Relaxed structures: Cmcm CaAg(010) on R-3m Bi(0001)

2 cells of CaAg(010) on 2 of Bi(0001), with [001] along [1-210]; the film is strained by −1.6% and −3.7% in the plane and +2.7% along its normal. The learned potential PET-MAD placed the film on the substrate, for up to three pairs of terminations. DFT then relaxed up to 6 Å on each side of the interface, with the rest of the substrate held and the rest of the film rigid, and the same atoms of each slab alone.

The interface (12 Ag, 12 Bi and 12 Ca atoms), relaxed in r2SCAN+rVV10:
36
Lattice="4.5237 0 0 0 7.8353 0 0 0 40.32" pbc="T T F"
Bi 4.518 2.616 6.8
Bi 2.256 6.534 6.8
Bi 4.516 0.007 8.401
Bi 2.254 3.924 8.401
Bi 2.259 1.305 10.947
Bi 4.521 5.223 10.947
Bi 4.504 2.587 12.569
Bi 2.271 6.543 12.587
Bi 0.217 7.834 14.961
Bi 0.991 4.261 15.324
Bi 2.432 1.706 16.387
Bi 3.056 5.816 16.925
Ca 0.598 7.68 18.628
Ca 0.614 3.747 18.68
Ag 2.857 1.788 19.567
Ag 2.86 5.696 19.765
Ag 0.594 1.764 21.231
Ag 0.607 5.71 21.342
Ca 2.864 3.707 22.115
Ca 2.865 7.691 22.126
Ca 0.602 1.79 24.584
Ca 0.602 5.708 24.584
Ag 2.865 3.751 25.39
Ag 2.865 7.669 25.39
Ag 0.602 3.748 27.096
Ag 0.602 7.666 27.096
Ca 2.863 1.789 27.902
Ca 2.863 5.706 27.902
Ca 0.603 3.746 30.334
Ca 0.603 7.664 30.334
Ag 2.866 1.79 31.129
Ag 2.866 5.708 31.129
Ag 0.606 1.786 32.802
Ag 0.606 5.704 32.802
Ca 2.868 3.744 33.626
Ca 2.868 7.662 33.626

The strained slab of Cmcm CaAg(010) alone (12 Ag and 12 Ca atoms), relaxed in r2SCAN+rVV10:
24
Lattice="4.5237 0 0 0 7.8353 0 0 0 28" pbc="T T F"
Ca 0.629 3.754 6.617
Ca 0.629 7.671 6.617
Ag 2.89 1.796 7.441
Ag 2.89 5.714 7.441
Ag 0.629 1.798 9.114
Ag 0.629 5.716 9.114
Ca 2.889 3.755 9.909
Ca 2.889 7.673 9.909
Ca 0.628 1.796 12.341
Ca 0.628 5.713 12.341
Ag 2.89 3.757 13.147
Ag 2.89 7.674 13.147
Ag 0.628 3.754 14.853
Ag 0.628 7.671 14.853
Ca 2.889 1.794 15.659
Ca 2.889 5.712 15.659
Ca 0.628 3.752 18.091
Ca 0.628 7.669 18.091
Ag 2.892 1.796 18.887
Ag 2.892 5.713 18.887
Ag 0.632 1.791 20.559
Ag 0.632 5.709 20.559
Ca 2.894 3.749 21.383
Ca 2.894 7.667 21.383
